Relaxed structures from a DFT study of the aqueous equilibrium [Ga(NH3)4(H2O)2]³⁺ + NH3 ⇌ [Ga(NH3)5(H2O)]³⁺ + H2O

They can include metastable forms and fragments. Learned potentials proposed many of the starting structures.

A dissolved species (1 Ga, 17 H, 5 N and 1 O atoms, charge +3, singlet), relaxed in B3LYP-D4 in a continuum of water:
24
pbc="F F F"
Ga -0.011 -0.019 -0.011
N -2.039 -0.396 0.236
H -2.617 0.14 -0.419
H -2.289 -1.382 0.106
H -2.354 -0.143 1.179
N -0.186 0.614 -1.974
H -0.961 0.149 -2.459
H 0.659 0.409 -2.518
H -0.351 1.622 -2.061
N -0.343 1.897 0.749
H 0.371 2.568 0.447
H -1.245 2.283 0.45
H -0.344 1.916 1.774
N 0.326 -1.972 -0.646
H 0.464 -2.618 0.138
H -0.459 -2.34 -1.193
H 1.156 -2.053 -1.243
N 2.032 0.356 0.098
H 2.615 -0.454 -0.135
H 2.318 1.111 -0.534
H 2.306 0.647 1.042
O 0.139 -0.827 1.98
H -0.171 -0.293 2.731
H 0.985 -1.214 2.264

A dissolved species (1 Ga, 15 H and 5 N atoms, charge +3, singlet), relaxed in B3LYP-D4 in a continuum of water:
21
pbc="F F F"
Ga 0.003 -0.006 0.012
N 1.613 1.201 -0.009
H 1.344 2.186 0.103
H 2.301 0.999 0.725
H 2.108 1.133 -0.906
N -1.584 0.438 1.169
H -1.705 1.455 1.258
H -1.528 0.064 2.122
H -2.451 0.075 0.757
N -0.029 -1.638 -1.165
H -0.664 -2.351 -0.786
H -0.329 -1.456 -2.129
H 0.9 -2.072 -1.222
N -0.836 1.155 -1.518
H -0.245 1.174 -2.356
H -0.974 2.131 -1.235
H -1.753 0.803 -1.815
N 0.84 -1.162 1.536
H 1.014 -0.614 2.386
H 0.233 -1.943 1.81
H 1.74 -1.572 1.262

A dissolved species (1 Ga, 17 H, 5 N and 1 O atoms, charge +3, singlet), relaxed in B3LYP-D4 in a continuum of water:
24
pbc="F F F"
Ga -0.008 -0.012 0.007
N 1.718 -0.383 -1.099
H 1.989 0.397 -1.706
H 1.615 -1.203 -1.707
H 2.527 -0.573 -0.497
N -1.236 -1.187 -1.173
H -0.92 -1.218 -2.148
H -1.293 -2.16 -0.856
H -2.198 -0.831 -1.193
N -1.519 0.496 1.342
H -2.233 -0.237 1.407
H -2.014 1.361 1.104
H -1.149 0.625 2.289
N 0.501 -1.588 1.265
H 0.978 -2.353 0.775
H -0.316 -2.005 1.723
H 1.131 -1.279 2.012
N -0.42 1.646 -1.179
H 0.103 2.475 -0.879
H -1.412 1.905 -1.166
H -0.176 1.486 -2.161
O 1.215 1.228 1.28
H 0.94 2.152 1.413
H 2.178 1.259 1.148

A dissolved species (1 Ga, 17 H, 5 N and 1 O atoms, charge +3, singlet), relaxed in B3LYP-D4 in a continuum of water:
24
pbc="F F F"
Ga 0.013 0.012 0.006
N -0.485 -0.679 -1.896
H -0.805 0.073 -2.515
H 0.313 -1.119 -2.367
H -1.235 -1.377 -1.881
N 0.197 0.878 1.886
H -0.289 1.779 1.926
H -0.188 0.307 2.645
H 1.175 1.062 2.13
N -0.696 -1.765 0.829
H -0.458 -2.579 0.253
H -0.311 -1.948 1.761
H -1.716 -1.765 0.928
N 0.595 1.823 -0.839
H -0.204 2.451 -0.968
H 1.032 1.708 -1.759
H 1.273 2.329 -0.26
N 1.944 -0.738 -0.014
H 2.639 -0.053 -0.328
H 2.242 -1.047 0.917
H 2.037 -1.55 -0.632
O -1.978 0.826 0.084
H -2.53 0.818 -0.716
H -2.563 0.554 0.811

A dissolved species with 12 outer waters (1 Ga, 41 H, 5 N and 13 O atoms, charge +3, singlet), relaxed in B3LYP-D4 in a continuum of water:
60
pbc="F F F"
Ga -0.034 0.789 -0.249
N -0.583 0.172 -2.179
H -0.953 0.96 -2.717
H 0.208 -0.203 -2.709
H -1.313 -0.551 -2.187
N 0.342 1.513 1.663
H -0.494 1.957 2.049
H 0.595 0.743 2.295
H 1.099 2.209 1.69
N -1.152 -0.746 0.607
H -1.066 -1.63 0.095
H -0.825 -0.932 1.562
H -2.15 -0.53 0.66
N 0.952 2.405 -1.136
H 0.291 3.078 -1.541
H 1.557 2.091 -1.9
H 1.553 2.912 -0.471
N 1.715 -0.321 -0.26
H 2.476 0.142 0.262
H 1.609 -1.259 0.151
H 2.063 -0.459 -1.212
O -1.798 1.938 -0.212
H -1.75 2.728 -0.815
H -2.586 1.428 -0.538
O 3.078 -0.138 3.722
H 2.194 -0.535 3.507
H 2.896 0.537 4.393
O -0.457 -2.326 5.283
H 0.068 -3.046 5.667
H -1.338 -2.712 5.153
O 0.689 -1.236 3.012
H 0.91 -1.96 2.382
H 0.273 -1.668 3.793
O 2.68 3.344 1.108
H 3.256 2.551 1.237
H 3.119 4.073 1.569
O -1.576 3.806 -2.129
H -2.169 3.289 -2.733
H -1.988 4.678 -2.034
O 1.112 -2.82 -2.982
H 1.876 -2.324 -2.647
H 0.761 -2.273 -3.702
O 1.258 -3.025 0.994
H 0.565 -3.272 0.341
H 1.871 -3.774 1.034
O -3.786 0.507 -1.329
H -4.685 0.464 -0.97
H -3.516 -0.424 -1.524
O 3.887 0.931 1.374
H 4.831 0.756 1.247
H 3.655 0.548 2.262
O -3.226 2.143 -3.521
H -3.475 1.52 -2.799
H -2.795 1.593 -4.192
O -2.882 -1.97 -2.017
H -3.066 -2.293 -2.912
H -2.153 -2.535 -1.671
O -0.68 -3.355 -1.01
H -0.897 -4.299 -1.064
H -0.041 -3.187 -1.751
